Relaxed structures from a DFT study of SiOCH(CH3)2 adsorbed on Si/Ti-terminated C54-TiSi2(131) (axes a < b < c)

They can include metastable forms and reference structures, such as a clean host or a free molecule. Learned potentials proposed many of the starting structures, and made any amorphous part.

A slab (C3H7OSi49Ti24), relaxed in rev-vdW-DF2 with the first 36 atoms held:
84
Lattice="11.2998 0 0 -0.3276 9.7828 0 0 0 25" pbc="T T F"
Ti 2.534 0.134 6.02
Si -0.004 1.211 6
Si 8.731 2.317 6.04
Ti 6.192 3.394 6.02
Si 3.653 4.472 6
Si 1.088 5.578 6.04
Ti 9.849 6.655 6.02
Si 7.311 7.733 6
Si 4.746 8.839 6.04
Si 6.667 0.95 6.575
Si 4.103 2.057 6.615
Ti 1.564 3.134 6.596
Si 10.325 4.211 6.575
Si 7.76 5.317 6.615
Ti 5.221 6.395 6.596
Si 2.682 7.472 6.575
Si 0.117 8.578 6.615
Ti 8.879 9.656 6.596
Si 4.083 0.167 8.302
Si 1.518 1.274 8.342
Ti 10.279 2.351 8.322
Si 7.74 3.428 8.302
Si 5.175 4.535 8.342
Ti 2.636 5.612 8.322
Si 0.098 6.689 8.302
Si 8.832 7.796 8.342
Ti 6.294 8.873 8.322
Si 8.189 1.013 8.918
Ti 5.651 2.09 8.898
Si 3.112 3.168 8.878
Si 0.547 4.274 8.918
Ti 9.308 5.351 8.898
Si 6.769 6.428 8.878
Si 4.204 7.535 8.918
Ti 1.666 8.612 8.898
Si 10.427 9.69 8.878
Si 0.526 2.363 10.605
Si 9.293 3.467 10.602
Si 4.151 5.652 10.588
Si 7.829 8.911 10.622
Si 5.59 0.274 10.708
Ti 3.046 1.332 10.694
Ti 6.714 4.585 10.663
Si 1.608 6.784 10.691
Ti 10.363 7.848 10.665
Si 7.22 2.158 11.219
Ti 2.084 4.293 11.203
Si 10.891 5.399 11.175
Ti 5.739 7.572 11.221
Si 3.235 8.673 11.178
Ti 9.726 1.025 11.251
Si 4.616 3.27 11.302
Si 8.276 6.518 11.27
Si 0.618 9.771 11.291
Ti 10.808 3.497 12.841
Si 8.394 4.481 12.777
Si 5.483 5.681 12.839
Ti 7.137 0.299 12.908
Ti 3.121 6.807 12.89
Si 0.662 7.781 12.941
Si 4.685 1.336 12.992
Si 1.972 2.454 12.971
Si 9.283 8.934 13.008
Ti 2.211 9.779 13.449
Si 11.26 1.018 13.512
Ti 6.25 3.37 13.547
Si 1.081 5.344 13.484
Si 7.154 7.612 13.489
Si 4.693 8.69 13.506
Si 8.761 2.116 13.592
Si 3.538 4.315 13.551
Ti 9.831 6.437 13.562
Si 7.428 5.558 14.732
O 9.082 5.993 15.403
H 9.802 8.386 16.441
H 0.219 6.456 16.506
H 10.949 4.801 16.849
C 9.378 6.294 16.806
H 8.09 8.045 16.814
C 10.802 5.862 17.095
C 9.127 7.771 17.058
H 8.673 5.682 17.395
H 9.309 8.01 18.117
H 11.027 6.012 18.162

A slab (C3H7OSi49Ti24), relaxed in rev-vdW-DF2 with the first 36 atoms held:
84
Lattice="11.2998 0 0 -0.3276 9.7828 0 0 0 25" pbc="T T F"
Ti 2.534 0.134 6.02
Si -0.004 1.211 6
Si 8.731 2.317 6.04
Ti 6.192 3.394 6.02
Si 3.653 4.472 6
Si 1.088 5.578 6.04
Ti 9.849 6.655 6.02
Si 7.311 7.733 6
Si 4.746 8.839 6.04
Si 6.667 0.95 6.575
Si 4.103 2.057 6.615
Ti 1.564 3.134 6.596
Si 10.325 4.211 6.575
Si 7.76 5.317 6.615
Ti 5.221 6.395 6.596
Si 2.682 7.472 6.575
Si 0.117 8.578 6.615
Ti 8.879 9.656 6.596
Si 4.083 0.167 8.302
Si 1.518 1.274 8.342
Ti 10.279 2.351 8.322
Si 7.74 3.428 8.302
Si 5.175 4.535 8.342
Ti 2.636 5.612 8.322
Si 0.098 6.689 8.302
Si 8.832 7.796 8.342
Ti 6.294 8.873 8.322
Si 8.189 1.013 8.918
Ti 5.651 2.09 8.898
Si 3.112 3.168 8.878
Si 0.547 4.274 8.918
Ti 9.308 5.351 8.898
Si 6.769 6.428 8.878
Si 4.204 7.535 8.918
Ti 1.666 8.612 8.898
Si 10.427 9.69 8.878
Si 5.635 0.206 10.601
Si 0.493 2.391 10.589
Si 4.171 5.649 10.621
Si 7.84 8.886 10.605
Ti 3.056 1.323 10.661
Si 9.248 3.524 10.691
Ti 6.705 4.587 10.664
Si 1.605 6.795 10.708
Ti 10.361 7.855 10.694
Ti 9.726 1.033 11.206
Si 7.231 2.139 11.177
Ti 2.082 4.31 11.227
Si 10.877 5.412 11.177
Ti 5.742 7.546 11.248
Si 3.236 8.678 11.22
Si 0.959 0.01 11.303
Si 4.617 3.257 11.272
Si 8.261 6.511 11.289
Ti 7.149 0.234 12.84
Si 4.735 1.22 12.77
Si 1.825 2.419 12.844
Ti 10.761 3.547 12.889
Si 8.304 4.523 12.936
Ti 3.15 6.817 12.909
Si 5.627 5.676 13.006
Si 0.701 7.858 12.993
Si 9.287 8.977 12.973
Ti 9.854 6.519 13.448
Ti 2.595 0.109 13.546
Si 8.72 2.087 13.485
Si 3.51 4.346 13.496
Si 1.032 5.428 13.505
Si 7.276 7.538 13.511
Si 11.18 1.056 13.554
Ti 6.17 3.177 13.567
Si 4.774 8.634 13.583
Si 3.769 2.291 14.733
O 5.421 2.754 15.405
H 7.173 0.831 16.213
H 7.879 3.302 16.384
H 5.503 0.366 16.643
C 5.905 2.496 16.764
C 6.332 1.045 16.892
H 6.673 4.519 16.9
C 7.02 3.486 17.049
H 5.044 2.698 17.424
H 6.655 0.838 17.923
H 7.364 3.377 18.088

A slab (C3H7OSi49Ti24), relaxed in rev-vdW-DF2 with the first 36 atoms held:
84
Lattice="11.2998 0 0 -0.3276 9.7828 0 0 0 25" pbc="T T F"
Ti 2.534 0.134 6.02
Si -0.004 1.211 6
Si 8.731 2.317 6.04
Ti 6.192 3.394 6.02
Si 3.653 4.472 6
Si 1.088 5.578 6.04
Ti 9.849 6.655 6.02
Si 7.311 7.733 6
Si 4.746 8.839 6.04
Si 6.667 0.95 6.575
Si 4.103 2.057 6.615
Ti 1.564 3.134 6.596
Si 10.325 4.211 6.575
Si 7.76 5.317 6.615
Ti 5.221 6.395 6.596
Si 2.682 7.472 6.575
Si 0.117 8.578 6.615
Ti 8.879 9.656 6.596
Si 4.083 0.167 8.302
Si 1.518 1.274 8.342
Ti 10.279 2.351 8.322
Si 7.74 3.428 8.302
Si 5.175 4.535 8.342
Ti 2.636 5.612 8.322
Si 0.098 6.689 8.302
Si 8.832 7.796 8.342
Ti 6.294 8.873 8.322
Si 8.189 1.013 8.918
Ti 5.651 2.09 8.898
Si 3.112 3.168 8.878
Si 0.547 4.274 8.918
Ti 9.308 5.351 8.898
Si 6.769 6.428 8.878
Si 4.204 7.535 8.918
Ti 1.666 8.612 8.898
Si 10.427 9.69 8.878
Si 5.646 0.223 10.607
Si 0.496 2.394 10.591
Si 4.169 5.653 10.619
Si 7.85 8.889 10.6
Ti 3.041 1.344 10.74
Si 9.244 3.531 10.689
Ti 6.702 4.593 10.681
Si 1.613 6.795 10.695
Ti 10.364 7.851 10.674
Ti 9.718 1.047 11.212
Si 7.226 2.147 11.165
Ti 2.083 4.308 11.232
Si 10.881 5.418 11.173
Ti 5.75 7.557 11.217
Si 3.248 8.68 11.192
Si 4.61 3.271 11.323
Si 8.273 6.511 11.279
Si 0.612 9.779 11.298
Ti 7.19 0.25 12.843
Si 4.821 1.134 12.886
Ti 10.777 3.557 12.869
Ti 3.145 6.846 12.904
Si 1.833 2.455 12.97
Si 8.328 4.539 12.957
Si 5.68 5.73 12.996
Si 0.697 7.836 12.962
Si 9.322 8.97 12.955
Ti 6.183 3.231 13.427
Ti 2.572 0.066 13.455
Si 11.162 1.087 13.507
Si 8.706 2.147 13.515
Si 3.626 4.471 13.51
Si 1.05 5.417 13.494
Ti 9.868 6.517 13.454
Si 7.292 7.567 13.508
Si 4.854 8.575 13.584
Si 3.718 2.365 14.569
H 1.641 0.248 15.434
H 3.026 9.359 15.733
C 2.45 0.036 16.181
O 3.696 2.172 16.218
H 0.992 2.399 16.457
H 1.682 9.058 16.843
C 2.799 1.312 16.953
C 1.557 2.094 17.352
H 3.369 1.023 17.853
H 1.839 2.997 17.912
H 0.898 1.479 17.983

A slab (C3H7OSi49Ti24), relaxed in rev-vdW-DF2 with the first 36 atoms held:
84
Lattice="11.2998 0 0 -0.3276 9.7828 0 0 0 25" pbc="T T F"
Ti 2.534 0.134 6.02
Si -0.004 1.211 6
Si 8.731 2.317 6.04
Ti 6.192 3.394 6.02
Si 3.653 4.472 6
Si 1.088 5.578 6.04
Ti 9.849 6.655 6.02
Si 7.311 7.733 6
Si 4.746 8.839 6.04
Si 6.667 0.95 6.575
Si 4.103 2.057 6.615
Ti 1.564 3.134 6.596
Si 10.325 4.211 6.575
Si 7.76 5.317 6.615
Ti 5.221 6.395 6.596
Si 2.682 7.472 6.575
Si 0.117 8.578 6.615
Ti 8.879 9.656 6.596
Si 4.083 0.167 8.302
Si 1.518 1.274 8.342
Ti 10.279 2.351 8.322
Si 7.74 3.428 8.302
Si 5.175 4.535 8.342
Ti 2.636 5.612 8.322
Si 0.098 6.689 8.302
Si 8.832 7.796 8.342
Ti 6.294 8.873 8.322
Si 8.189 1.013 8.918
Ti 5.651 2.09 8.898
Si 3.112 3.168 8.878
Si 0.547 4.274 8.918
Ti 9.308 5.351 8.898
Si 6.769 6.428 8.878
Si 4.204 7.535 8.918
Ti 1.666 8.612 8.898
Si 10.427 9.69 8.878
Si 0.513 2.39 10.621
Si 4.183 5.625 10.604
Si 1.65 6.726 10.597
Si 7.809 8.913 10.589
Si 5.589 0.263 10.691
Ti 3.047 1.327 10.663
Si 9.248 3.533 10.709
Ti 6.704 4.594 10.693
Ti 10.371 7.845 10.659
Ti 9.726 1.049 11.231
Si 7.22 2.151 11.178
Ti 2.083 4.287 11.25
Si 10.876 5.417 11.22
Ti 5.739 7.556 11.209
Si 3.244 8.663 11.178
Si 4.604 3.25 11.287
Si 8.274 6.532 11.307
Si 0.63 9.779 11.272
Ti 3.165 6.753 12.837
Si 0.759 7.732 12.755
Si 9.133 8.943 12.847
Ti 7.1 0.285 12.888
Si 4.644 1.262 12.937
Ti 10.793 3.557 12.912
Si 1.971 2.419 13.005
Si 8.343 4.597 12.996
Si 5.633 5.714 12.971
Ti 6.196 3.256 13.449
Si 11.169 1.086 13.497
Si 8.675 2.165 13.504
Si 3.62 4.278 13.509
Ti 9.913 6.633 13.546
Si 4.726 8.607 13.486
Si 1.121 5.375 13.596
Si 7.192 7.581 13.562
Ti 2.173 9.704 13.562
Si -0.209 8.795 14.703
O 1.413 9.26 15.427
H 2.467 7.647 16.204
H 3.926 9.674 16.161
C 2.076 8.614 16.571
C 3.22 9.517 16.991
H 3.163 0.712 17.319
H 0.251 7.729 17.354
C 1.068 8.387 17.683
H 3.776 9.058 17.822
H 0.639 9.344 18.016
H 1.567 7.91 18.539

A slab (C3H7OSi49Ti24), relaxed in rev-vdW-DF2 with the first 36 atoms held:
84
Lattice="11.2998 0 0 -0.3276 9.7828 0 0 0 25" pbc="T T F"
Ti 2.534 0.134 6.02
Si -0.004 1.211 6
Si 8.731 2.317 6.04
Ti 6.192 3.394 6.02
Si 3.653 4.472 6
Si 1.088 5.578 6.04
Ti 9.849 6.655 6.02
Si 7.311 7.733 6
Si 4.746 8.839 6.04
Si 6.667 0.95 6.575
Si 4.103 2.057 6.615
Ti 1.564 3.134 6.596
Si 10.325 4.211 6.575
Si 7.76 5.317 6.615
Ti 5.221 6.395 6.596
Si 2.682 7.472 6.575
Si 0.117 8.578 6.615
Ti 8.879 9.656 6.596
Si 4.083 0.167 8.302
Si 1.518 1.274 8.342
Ti 10.279 2.351 8.322
Si 7.74 3.428 8.302
Si 5.175 4.535 8.342
Ti 2.636 5.612 8.322
Si 0.098 6.689 8.302
Si 8.832 7.796 8.342
Ti 6.294 8.873 8.322
Si 8.189 1.013 8.918
Ti 5.651 2.09 8.898
Si 3.112 3.168 8.878
Si 0.547 4.274 8.918
Ti 9.308 5.351 8.898
Si 6.769 6.428 8.878
Si 4.204 7.535 8.918
Ti 1.666 8.612 8.898
Si 10.427 9.69 8.878
Si 5.635 0.206 10.601
Si 0.494 2.391 10.589
Si 4.171 5.65 10.621
Si 7.841 8.886 10.605
Ti 3.056 1.323 10.661
Si 9.249 3.523 10.69
Ti 6.705 4.587 10.663
Si 1.605 6.795 10.709
Ti 10.361 7.855 10.694
Ti 9.726 1.033 11.206
Si 7.232 2.139 11.176
Ti 2.082 4.311 11.227
Si 10.877 5.413 11.178
Ti 5.742 7.547 11.247
Si 3.236 8.678 11.219
Si 0.959 0.01 11.303
Si 4.617 3.257 11.272
Si 8.261 6.511 11.289
Ti 7.149 0.235 12.84
Si 4.735 1.221 12.77
Si 1.826 2.42 12.845
Ti 10.762 3.546 12.889
Si 8.305 4.524 12.935
Ti 3.15 6.818 12.909
Si 5.627 5.677 13.005
Si 0.7 7.858 12.994
Si 9.287 8.977 12.973
Ti 9.854 6.519 13.449
Ti 2.596 0.109 13.546
Si 8.72 2.087 13.485
Si 3.509 4.347 13.495
Si 1.033 5.429 13.505
Si 7.276 7.539 13.511
Si 11.181 1.056 13.555
Ti 6.171 3.179 13.564
Si 4.775 8.634 13.583
Si 3.771 2.292 14.733
O 5.423 2.761 15.402
H 7.172 0.842 16.216
H 7.889 3.307 16.373
H 5.505 0.383 16.662
C 5.912 2.514 16.761
C 6.336 1.063 16.899
H 6.688 4.535 16.877
C 7.031 3.502 17.035
H 5.053 2.723 17.423
H 6.665 0.864 17.93
H 7.374 3.403 18.076
